Relaxed structures from a DFT study of interstitial Ti in SiC (P63mc); 4H polytype

They can include metastable forms, forms that only their symmetry keeps from distorting, and reference structures, such as a clean host or a free molecule. Many lattices were held, and may come from another functional. Learned potentials proposed many of the starting structures, and made any amorphous part.

A supercell with the defect (80 C, 80 Si and 1 Ti atoms, net moment 2 μB), relaxed in HSE06:
161
Lattice="-6.1558 10.6622 0 7.6948 -2.6655 -10.0772 -12.3116 -5.3311 0" pbc="T T T"
Si -3.08 -5.289 -10.066
Si -6.118 -0.022 -10.065
Si -0.033 5.312 -10.07
Si 3.094 5.274 -10.056
Si 7.648 -2.625 -10.049
C -6.155 -5.326 -8.188
C -3.08 -5.315 -8.181
C -7.69 -2.666 -8.188
C -4.613 -2.661 -8.186
C -1.538 -2.661 -8.183
C 1.538 -2.664 -8.185
C 4.613 -2.667 -8.187
C -9.228 -0.003 -8.188
C -6.14 -0.009 -8.177
C -3.072 -0.001 -8.185
C 0.004 0.001 -8.184
C 3.077 0 -8.186
C -10.774 2.671 -8.186
C -7.694 2.666 -8.197
C -4.617 2.663 -8.19
C -1.542 2.663 -8.187
C 1.538 2.665 -8.188
C -6.159 5.333 -8.19
C -3.084 5.328 -8.187
C -0.015 5.323 -8.188
Si -4.617 -6.209 -7.56
Si -6.153 -3.551 -7.559
Si 0 -3.554 -7.559
Si -3.084 -3.548 -7.559
Si -7.684 -0.893 -7.559
Si -1.536 -0.885 -7.556
Si 1.539 -0.888 -7.551
Si 4.617 -0.885 -7.561
Si -9.231 1.778 -7.583
Si -6.154 1.771 -7.567
Si -3.08 1.774 -7.557
Si -0.003 1.777 -7.558
Si 3.081 1.776 -7.561
Si -7.7 4.447 -7.568
Si -4.623 4.439 -7.56
Si -1.548 4.437 -7.554
Si 1.534 4.447 -7.574
Si -3.082 7.105 -7.559
Si -0.001 7.101 -7.573
Si -4.609 -0.892 -7.549
C -7.697 -6.219 -5.661
C -9.235 -3.556 -5.661
C -6.161 -3.555 -5.663
C -3.094 -3.559 -5.672
C -10.769 -0.87 -5.688
C -7.693 -0.888 -5.664
C -4.615 -0.89 -5.655
C -1.539 -0.887 -5.656
C -12.296 1.771 -5.688
C -9.227 1.781 -5.681
C -6.155 1.777 -5.668
C -3.078 1.777 -5.66
C 0 1.781 -5.659
C -10.776 4.441 -5.666
C -7.696 4.444 -5.668
C -4.619 4.442 -5.662
C -1.541 4.442 -5.66
C -6.157 7.108 -5.659
C -3.077 7.107 -5.66
C 1.535 -0.89 -5.649
Si -1.559 -2.676 -5.076
Si -9.228 0.011 -5.052
Si -10.762 2.664 -5.053
Si 1.543 2.695 -5.084
Si 0.004 5.334 -5.051
Si -1.513 7.985 -5.084
Si -9.239 -5.334 -5.023
Si -6.155 -5.331 -5.04
Si -7.695 -2.663 -5.04
Si -4.624 -2.666 -5.04
Si -6.154 0.002 -5.04
Si -3.08 0.002 -5.033
Si 0 0.004 -5.029
Si -7.691 2.668 -5.048
Si -4.617 2.666 -5.04
Si -1.541 2.669 -5.034
Si -9.237 5.327 -5.046
Si -6.157 5.329 -5.039
Si -3.077 5.328 -5.036
Si -4.615 7.996 -5.029
C -4.634 -2.67 -3.15
C -10.764 -2.552 -3.209
C -12.299 0.005 -3.161
C -9.221 0.022 -3.16
C -13.744 2.612 -3.209
C -10.748 2.661 -3.161
C -7.684 2.67 -3.155
C -12.307 5.329 -3.15
C -9.241 5.318 -3.155
C -7.776 7.948 -3.197
C -9.232 -5.335 -3.118
C -7.697 -2.662 -3.15
C -6.156 0.002 -3.15
C -3.082 0.002 -3.144
C -0.014 0.02 -3.122
C -4.615 2.666 -3.149
C -1.539 2.674 -3.146
C -6.154 5.328 -3.148
C -3.07 5.325 -3.148
C -4.602 7.977 -3.123
Si -10.805 -4.223 -2.572
Si -15.209 3.419 -2.579
Si -6.32 8.797 -2.57
Si -7.689 -4.44 -2.511
Si -6.162 -1.773 -2.518
Si -3.114 -1.774 -2.516
Si -12.323 -1.748 -2.517
Si -9.211 -1.736 -2.522
Si -13.829 0.862 -2.518
Si -10.762 0.892 -2.522
Si -7.686 0.901 -2.522
Si -4.62 0.892 -2.518
Si -1.547 0.902 -2.503
Si -9.222 3.547 -2.522
Si -12.263 3.553 -2.522
Si -6.149 3.553 -2.52
Si -3.077 3.554 -2.518
Si -10.773 6.217 -2.518
Si -7.709 6.187 -2.52
Si -4.606 6.205 -2.507
Ti -16.916 4.446 -1.599
C -10.802 -4.315 -0.62
C -12.315 -1.755 -0.625
C -9.229 -1.754 -0.628
C -6.163 -1.774 -0.623
C -13.832 0.875 -0.626
C -10.765 0.891 -0.625
C -7.691 0.896 -0.624
C -4.624 0.889 -0.622
C -1.567 0.904 -0.617
C -15.285 3.469 -0.621
C -12.285 3.546 -0.628
C -6.153 3.55 -0.624
C -9.224 3.55 -0.624
C -3.079 3.553 -0.622
C -13.839 6.227 -0.626
C -10.773 6.216 -0.623
C -7.704 6.207 -0.626
C -4.616 6.191 -0.62
C -6.242 8.843 -0.607
C -9.253 8.881 -0.624
Si -13.851 -2.653 -0.002
Si -7.702 -2.662 -0.003
Si -15.378 -0.005 -0.002
Si -12.306 0.003 0.001
Si -9.228 0.012 0
Si -6.159 0.001 -0.001
Si -3.093 -0.002 -0.001
Si -10.758 2.662 0
Si -7.688 2.666 0
Si -4.616 2.665 -0.001
Si -15.367 5.34 0.001
Si -12.312 5.323 -0.003
Si -9.239 5.322 -0.001
Si -6.162 5.321 -0.001
Si -10.787 7.992 0

A supercell with the defect (80 C, 80 Si and 1 Ti atoms), relaxed in HSE06:
161
Lattice="-6.1558 10.6622 0 7.6948 -2.6655 -10.0772 -12.3116 -5.3311 0" pbc="T T T"
Si -3.017 -5.298 -10.055
Si 4.59 -2.682 -10.06
Si -4.615 -2.639 -10.055
Si 6.099 0.034 -10.067
Si -7.668 2.653 -10.055
Si 1.543 7.931 -10.062
C -6.161 -5.326 -8.186
C -3.072 -5.329 -8.178
C -7.693 -2.662 -8.191
C -4.617 -2.652 -8.174
C -1.542 -2.664 -8.188
C 1.533 -2.669 -8.187
C 4.603 -2.673 -8.179
C -9.23 0.002 -8.19
C -6.154 0.003 -8.187
C -3.078 0.003 -8.185
C -0.001 0.002 -8.187
C 3.076 -0.002 -8.191
C -10.768 2.662 -8.184
C -7.678 2.659 -8.17
C -4.612 2.663 -8.185
C -1.536 2.667 -8.186
C 1.54 2.667 -8.189
C -6.154 5.328 -8.187
C -3.081 5.328 -8.187
C -0.001 5.333 -8.191
Si -4.616 -6.218 -7.57
Si -0.005 -3.557 -7.558
Si -6.156 -3.547 -7.558
Si -3.081 -3.548 -7.557
Si -7.694 -0.887 -7.56
Si -4.623 -0.884 -7.558
Si -1.54 -0.889 -7.561
Si 1.536 -0.892 -7.562
Si 4.615 -0.894 -7.567
Si -9.224 1.775 -7.557
Si -3.077 1.78 -7.559
Si 0.001 1.778 -7.557
Si 3.079 1.778 -7.565
Si -7.689 4.436 -7.555
Si -4.618 4.439 -7.556
Si -1.541 4.444 -7.562
Si 1.541 4.445 -7.565
Si -3.087 7.103 -7.553
Si -0.005 7.112 -7.568
Si -6.149 1.773 -7.548
C -7.686 -6.225 -5.678
C -9.234 -3.556 -5.667
C -6.16 -3.556 -5.664
C -3.081 -3.553 -5.662
C -10.775 -0.886 -5.667
C -7.702 -0.891 -5.664
C -4.634 -0.895 -5.67
C -1.545 -0.89 -5.664
C 1.538 -0.891 -5.665
C -12.311 1.79 -5.678
C -9.234 1.778 -5.662
C -6.157 1.773 -5.655
C -3.082 1.775 -5.662
C -0.002 1.777 -5.658
C -10.77 4.445 -5.671
C -7.694 4.442 -5.659
C -4.619 4.441 -5.66
C -1.541 4.446 -5.665
C -6.16 7.107 -5.661
C -3.082 7.106 -5.66
Si -3.1 -0.011 -5.075
Si 3.094 -0.01 -5.077
Si 0 5.353 -5.078
Si -6.151 -5.333 -5.047
Si -7.694 -2.666 -5.04
Si -4.622 -2.67 -5.042
Si -1.542 -2.668 -5.038
Si -9.235 0.004 -5.04
Si -6.166 -0.002 -5.038
Si -0.002 -0.001 -5.039
Si -10.769 2.673 -5.047
Si -7.695 2.666 -5.037
Si -4.622 2.665 -5.035
Si -1.542 2.668 -5.04
Si 1.539 2.667 -5.04
Si -9.232 5.332 -5.042
Si -6.156 5.331 -5.037
Si -3.082 5.333 -5.036
Si -4.619 7.993 -5.037
Si -1.54 7.997 -5.047
C -9.152 -5.376 -3.193
C -7.688 -2.668 -3.151
C -4.626 -2.68 -3.153
C -3.168 -0.052 -3.188
C -9.235 0.007 -3.15
C -12.31 0.095 -3.191
C -13.844 2.669 -3.157
C -10.765 2.682 -3.156
C -12.296 5.325 -3.156
C -9.229 5.333 -3.151
C -10.749 -2.65 -3.146
C -6.176 -0.005 -3.149
C -0.006 -0.028 -3.144
C -7.698 2.669 -3.147
C -4.629 2.665 -3.146
C -1.571 2.68 -3.145
C -6.155 5.331 -3.148
C -3.082 5.337 -3.148
C -7.697 7.989 -3.149
C -4.613 7.991 -3.149
Si -10.607 -4.534 -2.568
Si -12.31 -1.595 -2.594
Si -1.699 0.799 -2.609
Si -7.656 -4.441 -2.516
Si -9.222 -1.77 -2.517
Si -6.156 -1.781 -2.518
Si -3.094 -1.813 -2.517
Si -13.866 0.913 -2.515
Si -10.753 0.922 -2.517
Si -7.701 0.894 -2.517
Si -4.659 0.891 -2.515
Si -15.375 3.53 -2.516
Si -12.306 3.556 -2.519
Si -9.229 3.563 -2.519
Si -6.162 3.557 -2.518
Si -3.091 3.562 -2.519
Si -10.767 6.211 -2.52
Si -7.691 6.216 -2.519
Si -4.617 6.22 -2.519
Si -6.154 8.873 -2.518
Ti -12.318 -3.552 -1.644
C -10.685 -4.48 -0.567
C -9.204 -1.761 -0.629
C -6.152 -1.78 -0.623
C -12.294 -1.696 -0.566
C -1.604 0.842 -0.568
C -13.849 0.901 -0.623
C -10.772 0.908 -0.624
C -7.699 0.894 -0.623
C -4.636 0.882 -0.623
C -15.375 3.548 -0.624
C -12.306 3.556 -0.623
C -9.23 3.559 -0.623
C -6.16 3.557 -0.623
C -3.102 3.569 -0.631
C -13.829 6.214 -0.623
C -10.765 6.214 -0.623
C -7.693 6.217 -0.624
C -4.615 6.22 -0.623
C -9.246 8.875 -0.624
C -6.151 8.857 -0.63
Si -7.685 -2.672 -0.001
Si -15.389 0.009 -0.004
Si -9.237 0.009 -0.002
Si -6.169 -0.004 -0.001
Si -16.917 2.662 -0.004
Si -13.846 2.668 0
Si -10.769 2.675 0
Si -7.697 2.668 -0.002
Si -4.629 2.661 -0.004
Si -12.3 5.328 0.001
Si -9.229 5.331 -0.001
Si -6.154 5.332 -0.003
Si -10.778 7.988 -0.001
Si -7.7 7.991 -0.004
